Relaxed point defects in CaNb2O4 (Pbcn)

Each is one defect in a periodic cell, named by the atoms that it adds and removes. Nearby atoms may have rearranged, and its site needn't be the most stable one. Unless it was free, the lattice is the bulk crystal's, which may come from another functional.

Nb in place of one Ca atom (Ca15Nb33O64, charge +3), loosely relaxed in r2SCAN:
112
Lattice="0 -11.687 0 0 -5.8435 10.1815 -11.8403 0 0" pbc="T T T"
O -1.687 -3.619 0.349
O -4.216 -9.472 0.37
O -1.425 -9.486 0.382
O -4.197 -6.581 0.354
O -1.577 -6.518 0.366
O -4.311 -3.59 0.363
O -4.17 -0.672 0.364
O -1.421 -0.632 0.415
Nb -8.983 -9.519 0.482
Nb -8.916 -6.592 0.482
Nb -8.875 -3.675 0.486
Nb -8.961 -0.757 0.489
Nb -0.02 -10.689 1.253
Ca -5.923 -7.656 1.264
Ca -0.006 -4.76 1.27
Ca -5.921 -1.768 1.267
O -10.406 -12.351 2.132
Nb -2.89 -12.419 2.056
Nb -2.872 -9.499 2.06
Nb -2.936 -6.567 2.062
Nb -2.97 -3.649 2.056
O -7.676 -12.382 2.175
O -10.429 -9.53 2.155
O -7.638 -9.494 2.17
O -7.655 -6.607 2.188
O -10.273 -6.539 2.177
O -10.158 -3.644 2.193
O -7.536 -3.614 2.178
O -4.166 -10.961 2.876
O -1.426 -10.982 2.87
O -4.283 -8.089 2.878
O -1.669 -8.024 2.928
O -4.236 -5.134 2.891
O -1.611 -5.132 2.915
O -4.307 -2.194 2.893
O -1.673 -2.225 2.909
Nb -8.988 -10.971 3.032
Nb -8.96 -8.057 3.032
Nb -8.899 -5.124 3.028
Nb -8.902 -2.202 3.032
Ca -5.94 -9.898 3.773
Ca -0.009 -6.877 3.846
Ca -5.93 -3.998 3.812
Ca -0.008 -12.816 3.895
Nb -2.976 -13.862 4.599
Nb -2.925 -10.945 4.604
Nb -2.976 -8.009 4.602
Nb -2.965 -5.091 4.602
O -10.15 -13.94 4.746
O -7.525 -13.92 4.717
O -10.276 -11.02 4.745
O -7.651 -10.991 4.693
O -7.557 -8.104 4.692
O -10.24 -5.158 4.725
O -7.606 -5.164 4.724
O -10.189 -8.073 4.751
O -4.229 -12.373 5.44
O -4.325 -9.461 5.419
O -1.695 -9.453 5.449
O -4.243 -6.538 5.449
O -1.696 -3.61 5.439
O -1.609 -12.369 5.473
O -1.621 -6.526 5.459
O -4.329 -3.602 5.461
Nb -8.897 -12.44 5.576
Nb -8.891 -9.518 5.577
Nb -8.897 -6.601 5.57
Nb -8.86 -3.677 5.583
Ca -5.937 -7.696 6.34
Ca -0.004 -4.732 6.341
Ca -5.908 -13.539 6.377
Ca -0.011 -10.573 6.371
Nb -2.956 -15.339 7.144
Nb -2.99 -9.498 7.137
Nb -2.953 -6.573 7.144
Nb -2.952 -12.422 7.153
O -10.242 -6.551 7.247
O -10.155 -15.322 7.272
O -7.53 -15.329 7.305
O -10.227 -12.393 7.261
O -7.612 -12.408 7.274
O -10.151 -9.478 7.285
O -7.52 -9.467 7.262
O -7.62 -6.552 7.286
O -4.287 -13.925 8.032
O -1.663 -13.891 7.976
O -4.24 -10.985 8.002
O -1.61 -10.979 7.998
O -4.323 -8.054 8.008
O -1.7 -8.075 7.974
O -1.573 -5.154 7.978
O -4.193 -5.126 8.03
Nb -8.878 -13.878 8.121
Nb -8.883 -10.959 8.122
Nb -8.873 -8.042 8.124
Nb -8.93 -5.126 8.122
Ca -11.828 -6.989 8.827
Ca -11.834 -12.713 8.884
Ca -5.928 -9.841 8.921
Ca -5.923 -15.752 8.956
Nb -2.858 -16.791 9.693
Nb -2.893 -13.876 9.694
Nb -2.948 -10.946 9.698
Nb -2.945 -8.025 9.69
O -7.689 -16.829 9.848
O -7.569 -13.957 9.846
O -10.188 -13.89 9.795
O -10.239 -10.997 9.81
O -7.61 -11.004 9.833
O -10.174 -8.096 9.817
O -7.541 -8.06 9.831
O -10.44 -16.85 9.857

Nb in place of one Ca atom (Ca15Nb33O64, charge -1), loosely relaxed in r2SCAN:
112
Lattice="0 -11.687 0 0 -5.8435 10.1815 -11.8403 0 0" pbc="T T T"
O -4.311 -9.453 0.38
O -1.614 -9.504 0.394
O -4.228 -6.556 0.362
O -1.577 -6.532 0.376
O -4.338 -3.615 0.374
O -1.683 -3.619 0.372
O -4.25 -0.688 0.374
O -1.603 -0.692 0.42
Nb -8.903 -9.522 0.47
Nb -8.894 -6.591 0.47
Nb -8.862 -3.669 0.471
Nb -8.868 -0.744 0.454
Nb -0.003 -10.768 1.264
Ca -5.921 -7.687 1.268
Ca -0.002 -4.763 1.271
Ca -5.917 -1.851 1.27
O -10.234 -12.388 2.118
Nb -2.971 -12.416 2.085
Nb -2.943 -9.507 2.069
Nb -2.95 -6.578 2.069
Nb -2.978 -3.655 2.071
O -7.593 -12.389 2.169
O -10.23 -9.513 2.151
O -7.531 -9.467 2.156
O -7.615 -6.567 2.178
O -10.267 -6.541 2.163
O -10.156 -3.629 2.17
O -7.507 -3.626 2.17
O -4.254 -10.966 2.91
O -1.622 -10.985 2.944
O -4.334 -8.08 2.91
O -1.688 -8.051 2.928
O -4.25 -5.141 2.913
O -1.592 -5.145 2.924
O -4.344 -2.224 2.93
O -1.692 -2.213 2.914
Nb -8.901 -10.955 3.007
Nb -8.907 -8.047 3.008
Nb -8.896 -5.116 3.018
Nb -8.871 -2.186 3.009
Ca -0.014 -12.663 3.731
Ca -5.93 -9.83 3.807
Ca -0.013 -6.927 3.816
Ca -5.924 -3.995 3.824
Nb -2.97 -13.862 4.618
Nb -2.963 -10.929 4.617
Nb -2.983 -8.018 4.619
Nb -2.955 -5.101 4.616
O -10.166 -13.896 4.702
O -7.509 -13.914 4.702
O -10.252 -10.994 4.71
O -7.608 -10.984 4.709
O -10.177 -8.069 4.725
O -7.523 -8.079 4.698
O -10.258 -5.149 4.706
O -7.605 -5.148 4.715
O -4.241 -12.382 5.465
O -1.595 -12.364 5.47
O -4.349 -9.451 5.481
O -1.685 -9.458 5.464
O -4.251 -6.535 5.467
O -1.594 -6.531 5.47
O -4.335 -3.609 5.472
O -1.683 -3.624 5.459
Nb -8.895 -12.429 5.557
Nb -8.876 -9.508 5.56
Nb -8.899 -6.586 5.56
Nb -8.875 -3.659 5.554
Ca -5.915 -13.537 6.363
Ca -0.005 -10.612 6.358
Ca -5.925 -7.695 6.357
Ca 0 -4.775 6.361
O -7.497 -15.302 7.24
Nb -2.964 -15.34 7.16
Nb -2.945 -12.418 7.161
Nb -2.968 -9.49 7.168
Nb -2.949 -6.575 7.166
O -10.158 -15.313 7.259
O -10.25 -12.381 7.252
O -7.592 -12.388 7.256
O -10.156 -9.476 7.264
O -7.509 -9.461 7.25
O -10.248 -6.53 7.25
O -7.601 -6.548 7.26
O -4.316 -13.913 8.024
O -1.668 -13.902 7.999
O -4.237 -10.984 8.008
O -1.587 -10.986 8.017
O -4.335 -8.062 8.024
O -1.676 -8.044 8.021
O -4.232 -5.129 8.014
O -1.589 -5.142 8.015
Nb -8.862 -13.873 8.103
Nb -8.887 -10.956 8.109
Nb -8.871 -8.029 8.109
Nb -8.881 -5.097 8.106
Ca -5.915 -15.676 8.917
Ca -11.829 -12.767 8.908
Ca -5.919 -9.838 8.902
Ca -11.825 -6.825 8.993
Nb -2.941 -16.786 9.716
Nb -2.936 -13.876 9.715
Nb -2.946 -10.946 9.707
Nb -2.972 -8.017 9.716
O -10.221 -16.846 9.787
O -7.587 -16.82 9.811
O -10.158 -13.903 9.792
O -7.511 -13.934 9.813
O -10.251 -10.995 9.8
O -7.592 -10.996 9.811
O -10.15 -8.068 9.811
O -7.494 -8.079 9.796

Nb in place of one Ca atom (Ca15Nb33O64, charge -3), relaxed in r2SCAN:
112
Lattice="0 -11.687 0 0 -5.8435 10.1815 -11.8403 0 0" pbc="T T T"
O -4.326 -9.454 0.386
O -1.613 -9.499 0.375
O -4.233 -6.566 0.364
O -1.573 -6.537 0.378
O -4.348 -3.615 0.383
O -1.688 -3.619 0.375
O -4.261 -0.688 0.377
O -1.607 -0.694 0.409
Nb -8.922 -9.528 0.478
Nb -8.894 -6.593 0.463
Nb -8.863 -3.677 0.466
Nb -8.869 -0.759 0.458
Nb -0.006 -10.788 1.255
Ca -5.925 -7.696 1.268
Ca -0.006 -4.764 1.269
Ca -5.918 -1.857 1.271
O -10.232 -12.399 2.127
Nb -2.969 -12.419 2.081
O -7.524 -9.471 2.148
Nb -2.932 -9.503 2.058
Nb -2.958 -6.581 2.077
Nb -2.984 -3.661 2.078
O -7.586 -12.389 2.172
O -10.235 -9.51 2.169
O -7.614 -6.57 2.177
O -10.277 -6.547 2.159
O -10.16 -3.63 2.17
O -7.504 -3.625 2.166
O -4.251 -10.962 2.902
O -4.357 -8.085 2.924
O -1.684 -8.054 2.93
O -4.269 -5.146 2.918
O -1.581 -5.149 2.931
O -4.359 -2.225 2.935
O -1.69 -2.215 2.917
Nb -8.902 -10.953 3.015
O -1.6 -11 2.964
Nb -8.915 -8.06 3
Nb -8.898 -5.12 3.017
Nb -8.874 -2.177 3.017
Ca -0.012 -12.646 3.72
Ca -5.928 -9.823 3.799
Ca -0.013 -6.924 3.81
Ca -5.933 -3.992 3.824
Nb -2.974 -13.863 4.618
Nb -2.959 -10.924 4.612
Nb -2.987 -8.015 4.627
Nb -2.961 -5.102 4.619
O -10.175 -13.9 4.705
O -7.5 -13.929 4.703
O -10.268 -11.006 4.717
O -7.592 -10.99 4.707
O -10.184 -8.076 4.719
O -7.514 -8.088 4.693
O -10.266 -5.158 4.702
O -7.604 -5.157 4.713
O -1.675 -3.622 5.45
O -4.249 -12.379 5.461
O -1.593 -12.361 5.477
O -4.362 -9.452 5.488
O -1.68 -9.459 5.47
O -4.275 -6.531 5.463
O -1.58 -6.524 5.47
O -4.355 -3.606 5.469
Nb -8.892 -12.434 5.565
Nb -8.877 -9.517 5.567
Nb -8.901 -6.595 5.558
Nb -8.879 -3.667 5.555
Ca -5.917 -13.548 6.359
Ca -0.009 -10.628 6.362
Ca -5.929 -7.707 6.354
Ca -0.011 -4.787 6.353
Nb -2.974 -15.345 7.149
O -7.495 -15.312 7.232
Nb -2.953 -12.42 7.16
Nb -2.974 -9.491 7.171
Nb -2.959 -6.574 7.16
O -10.261 -6.538 7.241
O -10.171 -15.325 7.259
O -10.27 -12.386 7.254
O -7.581 -12.395 7.262
O -10.17 -9.487 7.271
O -7.499 -9.469 7.25
O -7.603 -6.557 7.261
O -4.335 -13.913 8.023
O -1.669 -13.904 7.995
O -4.247 -10.986 8.013
O -1.589 -10.989 8.022
O -4.354 -8.069 8.029
O -1.676 -8.045 8.022
O -4.26 -5.129 8.014
O -1.581 -5.145 8.01
Nb -8.865 -13.88 8.101
Nb -8.888 -10.965 8.108
Nb -8.875 -8.04 8.106
Nb -8.893 -5.104 8.113
Ca -5.928 -15.666 8.922
Ca -11.834 -12.771 8.917
Ca -5.921 -9.826 8.907
Ca -11.832 -6.807 8.999
Nb -2.946 -16.784 9.706
Nb -2.935 -13.894 9.709
Nb -2.952 -10.951 9.708
Nb -2.973 -8.007 9.714
O -10.244 -16.872 9.782
O -7.593 -16.825 9.815
O -10.17 -13.91 9.791
O -7.5 -13.946 9.807
O -10.27 -11.002 9.794
O -7.578 -11.006 9.806
O -10.159 -8.075 9.809
O -7.482 -8.09 9.791

Nb in place of one Ca atom (Ca15Nb33O64, charge +2, atomic moments summing to 0.9 μB), loosely relaxed in r2SCAN:
112
Lattice="0 -11.687 0 0 -5.8435 10.1815 -11.8403 0 0" pbc="T T T"
O -4.209 -6.568 0.341
O -1.685 -3.615 0.335
O -4.258 -9.462 0.357
O -1.518 -9.524 0.35
O -1.58 -6.522 0.354
O -4.319 -3.599 0.352
O -4.208 -0.681 0.35
O -1.511 -0.645 0.362
Nb -8.955 -9.51 0.504
Nb -8.911 -6.592 0.496
Nb -8.876 -3.673 0.5
Nb -8.944 -0.755 0.509
Nb -0.007 -10.697 1.271
Ca -5.921 -7.652 1.264
Ca -0.007 -4.753 1.268
Ca -5.922 -1.799 1.268
Nb -2.906 -12.421 2.033
Nb -2.896 -9.493 2.038
Nb -2.939 -6.57 2.045
Nb -2.971 -3.65 2.039
O -10.334 -12.355 2.179
O -7.643 -12.388 2.19
O -10.334 -9.544 2.193
O -7.594 -9.482 2.184
O -7.641 -6.589 2.199
O -10.267 -6.54 2.187
O -10.161 -3.637 2.205
O -7.53 -3.62 2.188
O -1.429 -10.983 2.84
O -4.174 -10.966 2.87
O -4.292 -8.085 2.874
O -1.669 -8.03 2.905
O -4.238 -5.134 2.878
O -1.608 -5.135 2.902
O -4.308 -2.201 2.887
O -1.673 -2.223 2.887
Nb -8.935 -8.05 3.046
Nb -8.9 -5.121 3.043
Nb -8.936 -10.963 3.055
Nb -8.885 -2.198 3.05
Ca -5.923 -9.89 3.781
Ca -0.006 -6.894 3.838
Ca -5.931 -4.011 3.817
Ca -11.837 -12.823 3.871
Nb -2.97 -13.86 4.585
Nb -2.918 -10.942 4.588
Nb -2.973 -8.012 4.588
Nb -2.963 -5.094 4.588
O -7.517 -13.928 4.734
O -7.619 -10.989 4.728
O -7.547 -8.09 4.714
O -10.247 -5.158 4.737
O -7.609 -5.162 4.742
O -10.147 -13.932 4.757
O -10.255 -11.017 4.75
O -10.183 -8.074 4.757
O -4.226 -12.371 5.423
O -4.319 -9.462 5.413
O -1.683 -9.452 5.436
O -4.25 -6.542 5.427
O -1.617 -6.527 5.448
O -4.33 -3.598 5.444
O -1.691 -3.613 5.427
O -1.596 -12.37 5.455
Nb -8.887 -12.439 5.591
Nb -8.881 -9.516 5.59
Nb -8.902 -6.598 5.587
Nb -8.866 -3.676 5.597
Ca -5.94 -7.683 6.347
Ca -5.904 -13.527 6.37
Ca -0.003 -10.579 6.363
Ca -0.013 -4.738 6.352
Nb -2.967 -15.338 7.131
Nb -2.948 -12.42 7.135
Nb -2.984 -9.499 7.124
Nb -2.965 -6.574 7.128
O -10.166 -15.318 7.287
O -7.536 -15.327 7.311
O -10.231 -12.391 7.273
O -7.604 -12.408 7.293
O -10.155 -9.479 7.296
O -7.521 -9.461 7.278
O -10.254 -6.548 7.268
O -7.624 -6.548 7.302
O -4.298 -13.913 8.01
O -1.669 -13.895 7.966
O -4.239 -10.986 7.982
O -1.603 -10.981 7.987
O -4.333 -8.064 7.99
O -1.704 -8.066 7.964
O -1.596 -5.154 7.973
O -4.229 -5.126 7.994
Nb -8.879 -13.878 8.137
Nb -8.885 -10.96 8.135
Nb -8.879 -8.038 8.14
Nb -8.935 -5.121 8.139
Ca -5.936 -15.74 8.949
Ca -11.837 -12.736 8.89
Ca -5.925 -9.852 8.913
Ca -0.005 -6.985 8.857
Nb -2.914 -16.787 9.668
Nb -2.916 -13.875 9.678
Nb -2.948 -10.944 9.681
Nb -2.964 -8.021 9.673
O -10.184 -13.893 9.818
O -7.556 -13.949 9.849
O -10.242 -10.998 9.821
O -7.607 -10.999 9.844
O -10.177 -8.089 9.838
O -7.539 -8.064 9.837
O -10.429 -16.846 9.889
O -7.678 -16.83 9.855

Nb in place of one O atom (Ca16Nb33O63, charge +1, atomic moments summing to 1.7 μB), loosely relaxed in r2SCAN:
112
Lattice="0 -11.687 0 0 -5.8435 10.1815 -11.8403 0 0" pbc="T T T"
O -1.638 -9.519 0.347
O -1.699 -3.674 0.346
O -1.569 -0.766 0.347
O -4.285 -9.512 0.396
O -4.214 -6.62 0.392
O -1.586 -6.58 0.37
O -4.335 -3.661 0.367
O -4.217 -0.743 0.369
Nb -8.851 -9.482 0.493
Nb -8.863 -6.55 0.492
Nb -8.845 -3.635 0.491
Nb -8.853 -0.72 0.483
Ca -11.813 -10.805 1.139
Ca -11.81 -4.723 1.222
Ca -5.914 -7.702 1.345
Ca -5.922 -1.844 1.294
Nb -2.918 -12.475 2.053
O -10.233 -12.411 2.124
Nb -2.904 -9.546 2.062
Nb -2.896 -6.641 2.071
Nb -2.982 -3.712 2.051
O -7.592 -12.363 2.208
O -10.24 -9.452 2.196
O -7.518 -9.428 2.207
O -10.238 -6.489 2.162
O -7.588 -6.513 2.201
O -10.151 -3.596 2.19
O -7.498 -3.588 2.189
O -4.182 -11.018 2.905
O -1.489 -11.006 2.945
O -4.247 -8.13 2.93
O -4.221 -5.215 2.907
O -1.582 -5.155 2.895
O -4.315 -2.265 2.91
O -1.694 -2.291 2.885
Nb -8.944 -10.942 3.032
O -1.519 -8.141 2.964
Nb -8.876 -7.985 3.034
Nb -8.877 -5.067 3.036
Nb -8.864 -2.153 3.04
Ca -0.004 -12.894 3.785
Ca -5.917 -9.936 3.818
Ca -11.825 -6.597 3.825
Ca -5.897 -4.03 3.803
Nb -11.633 -9.645 3.947
Nb -2.971 -13.926 4.606
Nb -2.916 -11.016 4.616
Nb -2.904 -8.078 4.619
Nb -2.941 -5.154 4.61
O -7.51 -13.862 4.725
O -7.673 -10.923 4.734
O -10.246 -8.012 4.698
O -7.528 -8.021 4.699
O -10.24 -5.08 4.746
O -7.594 -5.108 4.736
O -10.151 -13.895 4.757
O -4.232 -12.435 5.443
O -1.548 -9.563 5.433
O -4.272 -9.515 5.441
O -4.204 -6.617 5.442
O -1.681 -3.675 5.449
O -1.599 -12.469 5.471
O -1.571 -6.563 5.485
O -4.322 -3.672 5.457
Nb -8.933 -12.378 5.567
Nb -8.922 -9.428 5.587
Nb -8.892 -6.534 5.579
Nb -8.844 -3.617 5.588
Ca -5.935 -7.702 6.339
Ca -5.942 -13.524 6.378
Ca -11.809 -4.699 6.449
Ca -11.785 -10.765 6.62
Nb -2.973 -15.402 7.15
Nb -2.954 -12.487 7.154
Nb -2.948 -9.567 7.152
Nb -2.939 -6.633 7.15
O -10.118 -15.269 7.306
O -7.474 -15.263 7.273
O -10.247 -12.386 7.303
O -7.602 -12.332 7.259
O -10.168 -9.398 7.327
O -7.514 -9.437 7.273
O -10.22 -6.488 7.277
O -7.577 -6.517 7.262
O -4.325 -13.97 8.013
O -1.677 -13.966 7.992
O -4.239 -11.036 7.99
O -4.313 -8.126 7.981
O -1.681 -8.13 7.996
O -4.231 -5.196 8.003
O -1.588 -5.201 8.01
Nb -8.828 -13.833 8.136
O -1.622 -11.061 8.056
Nb -8.887 -10.91 8.122
Nb -8.839 -7.989 8.132
Nb -8.844 -5.073 8.127
Ca -11.822 -7.023 8.832
Ca -5.881 -15.68 8.918
Ca -5.911 -9.845 8.885
Ca 0.001 -12.895 8.968
Nb -2.93 -16.842 9.698
Nb -2.954 -13.927 9.704
Nb -2.968 -11.008 9.707
Nb -2.975 -8.078 9.69
O -10.195 -16.818 9.779
O -7.569 -16.796 9.84
O -10.11 -13.891 9.836
O -7.482 -13.889 9.841
O -10.226 -10.97 9.811
O -7.589 -10.956 9.822
O -7.479 -8.054 9.817
O -10.127 -8.037 9.829

Nb in place of one O atom (Ca16Nb33O63, charge +3, atomic moments summing to 1.7 μB), loosely relaxed in r2SCAN:
112
Lattice="0 -11.687 0 0 -5.8435 10.1815 -11.8403 0 0" pbc="T T T"
O -1.627 -9.465 0.329
O -1.715 -3.614 0.331
O -1.579 -0.736 0.32
O -4.273 -9.461 0.399
O -4.214 -6.571 0.384
O -1.588 -6.523 0.364
O -4.345 -3.614 0.358
O -4.219 -0.686 0.372
Nb -8.869 -9.545 0.508
Nb -8.876 -6.601 0.508
Nb -8.849 -3.686 0.504
Nb -8.863 -0.774 0.498
Ca -0.011 -10.844 1.015
Ca -11.837 -4.685 1.172
Ca -5.893 -7.675 1.344
Ca -5.903 -1.842 1.276
Nb -2.9 -12.423 2.039
Nb -2.989 -3.657 2.043
Nb -2.876 -9.486 2.05
Nb -2.896 -6.584 2.06
O -10.238 -12.426 2.172
O -7.6 -12.403 2.218
O -10.332 -9.542 2.208
O -7.565 -9.475 2.234
O -7.631 -6.587 2.225
O -10.261 -6.528 2.165
O -10.148 -3.639 2.208
O -7.514 -3.639 2.199
O -4.133 -10.96 2.901
O -1.38 -10.928 2.934
O -4.228 -8.085 2.925
O -4.219 -5.162 2.9
O -1.588 -5.091 2.88
O -4.301 -2.2 2.908
O -1.688 -2.246 2.869
Nb -8.929 -10.98 3.048
O -1.488 -8.074 2.961
Nb -8.941 -8.049 3.044
Nb -8.889 -5.116 3.044
Nb -8.858 -2.2 3.054
Ca -11.829 -12.948 3.798
Ca -5.9 -9.96 3.822
Ca -0.008 -6.465 3.816
Ca -5.915 -4.042 3.83
Nb -11.706 -9.518 3.888
Nb -2.957 -13.872 4.596
Nb -2.868 -10.96 4.605
Nb -2.892 -8.018 4.612
Nb -2.942 -5.097 4.604
O -7.493 -13.918 4.736
O -7.648 -10.973 4.745
O -10.355 -8.078 4.737
O -7.588 -8.097 4.716
O -7.607 -5.185 4.739
O -10.123 -13.923 4.786
O -10.235 -5.109 4.769
O -4.202 -12.372 5.429
O -4.243 -9.472 5.42
O -1.467 -9.482 5.419
O -4.205 -6.566 5.429
O -4.314 -3.611 5.449
O -1.674 -3.624 5.441
O -1.556 -12.418 5.466
O -1.571 -6.505 5.482
Nb -8.879 -12.448 5.607
Nb -8.931 -9.512 5.594
Nb -8.922 -6.596 5.593
Nb -8.827 -3.674 5.603
Ca -5.917 -7.697 6.307
Ca -5.886 -13.528 6.361
Ca -11.83 -4.678 6.468
Ca -11.816 -10.854 6.611
Nb -2.97 -15.35 7.145
Nb -2.939 -12.438 7.148
Nb -2.939 -9.515 7.139
Nb -2.949 -6.58 7.142
O -10.092 -15.323 7.318
O -7.468 -15.321 7.289
O -10.224 -12.445 7.304
O -7.581 -12.394 7.283
O -10.178 -9.483 7.31
O -7.536 -9.483 7.257
O -7.598 -6.592 7.258
O -10.217 -6.54 7.286
O -4.31 -13.918 8.01
O -1.674 -13.917 7.987
O -4.227 -10.988 7.969
O -4.321 -8.087 7.962
O -1.704 -8.08 7.986
O -1.599 -5.157 8.01
O -4.23 -5.141 7.995
Nb -8.883 -10.969 8.134
O -1.618 -11.008 8.06
Nb -8.857 -8.054 8.138
Nb -8.832 -5.135 8.133
Nb -8.815 -13.891 8.155
Ca -11.819 -7.07 8.822
Ca -5.924 -9.857 8.888
Ca -5.89 -15.682 8.952
Ca -11.824 -12.909 9.009
Nb -2.935 -16.791 9.688
Nb -2.952 -13.876 9.694
Nb -2.972 -10.958 9.696
Nb -2.995 -8.028 9.676
O -10.182 -16.874 9.77
O -10.11 -13.951 9.844
O -10.22 -11.025 9.816
O -7.596 -11.009 9.837
O -10.137 -8.094 9.843
O -7.498 -8.103 9.824
O -7.575 -16.849 9.859
O -7.499 -13.945 9.88

Nb in place of one O atom (Ca16Nb33O63, charge +5), loosely relaxed in r2SCAN:
112
Lattice="0 -11.687 0 0 -5.8435 10.1815 -11.8403 0 0" pbc="T T T"
O -4.303 -9.42 0.349
O -1.68 -9.42 0.324
O -4.217 -6.508 0.34
O -1.606 -6.496 0.346
O -4.316 -3.573 0.284
O -1.718 -3.565 0.326
O -4.236 -0.661 0.313
O -1.645 -0.644 0.408
Nb -8.791 -9.544 0.49
Nb -8.826 -6.609 0.465
Nb -8.874 -3.693 0.481
Nb -8.885 -0.783 0.486
Ca -0.004 -4.621 1.138
Ca -5.917 -1.86 1.199
Ca -5.863 -7.714 1.278
Ca -11.825 -10.419 1.354
Nb -2.985 -12.381 2.041
Nb -2.941 -9.462 2.039
Nb -2.922 -6.554 2.033
Nb -2.999 -3.63 2.012
O -10.156 -6.595 2.118
O -10.202 -12.405 2.16
O -7.594 -12.437 2.171
O -10.064 -9.468 2.199
O -7.454 -9.493 2.21
O -7.563 -6.572 2.192
O -10.134 -3.663 2.183
O -7.518 -3.652 2.156
O -1.609 -8.032 2.85
O -1.58 -5.078 2.846
O -1.737 -2.197 2.847
O -1.59 -10.978 2.877
O -4.19 -10.911 2.925
O -4.243 -8.035 2.935
O -4.194 -5.129 2.903
O -4.342 -2.203 2.878
Nb -8.851 -10.988 3.036
Nb -8.817 -8.055 3.003
Nb -8.871 -5.138 3.026
Nb -8.846 -2.221 3.025
Ca -11.821 -6.672 3.582
Ca -11.816 -12.884 3.681
Ca -5.927 -4.036 3.813
Ca -5.891 -9.854 3.912
Nb -2.994 -13.848 4.564
Nb -2.861 -10.912 4.578
Nb -2.838 -8.008 4.579
Nb -2.886 -5.079 4.563
O -7.508 -13.959 4.721
O -10.137 -13.949 4.727
O -10.243 -11.057 4.674
O -7.62 -5.212 4.741
O -10.252 -5.148 4.7
O -7.613 -11.008 4.75
O -7.551 -8.104 4.769
O -1.593 -12.435 5.385
O -4.195 -12.322 5.422
O -4.106 -6.543 5.428
O -4.293 -3.619 5.427
O -1.69 -3.567 5.394
Nb -8.946 -9.536 5.542
O -4.167 -9.415 5.45
O -1.383 -9.432 5.478
Nb -8.988 -6.649 5.546
O -1.362 -6.556 5.48
Nb -8.878 -12.471 5.564
Nb -8.852 -3.7 5.565
Ca -5.894 -13.475 6.322
Ca -11.823 -11.187 6.338
Ca -5.9 -7.51 6.332
Ca -11.838 -4.587 6.331
Nb -11.766 -8.09 6.408
Nb -2.957 -15.31 7.12
Nb -2.93 -12.401 7.123
Nb -2.843 -9.468 7.135
Nb -2.858 -6.536 7.131
O -10.418 -9.529 7.182
O -7.645 -9.479 7.246
O -10.459 -6.578 7.232
O -7.522 -15.382 7.258
O -10.118 -15.329 7.297
O -10.226 -12.499 7.295
O -7.614 -12.398 7.267
O -7.726 -6.626 7.263
O -4.17 -10.918 7.938
O -4.215 -8.027 7.927
O -4.194 -5.126 7.949
O -4.298 -13.878 7.965
O -1.684 -13.873 7.965
O -1.56 -10.998 8.007
O -1.493 -7.991 8.001
O -1.567 -5.08 8
Nb -8.819 -13.919 8.123
Nb -8.945 -10.995 8.102
Nb -8.994 -8.075 8.104
Nb -8.922 -5.142 8.13
Ca -5.942 -9.869 8.812
Ca -5.913 -15.715 8.897
Ca -11.807 -12.897 9.033
Ca -11.814 -6.689 9.188
Nb -2.946 -16.741 9.678
Nb -2.972 -13.831 9.669
Nb -2.944 -10.921 9.663
Nb -2.948 -7.97 9.668
O -7.599 -16.902 9.782
O -10.075 -13.965 9.845
O -7.457 -13.953 9.799
O -10.228 -11.054 9.811
O -7.621 -10.98 9.763
O -7.581 -8.108 9.757
O -10.22 -16.823 9.861
O -10.206 -8.103 9.851
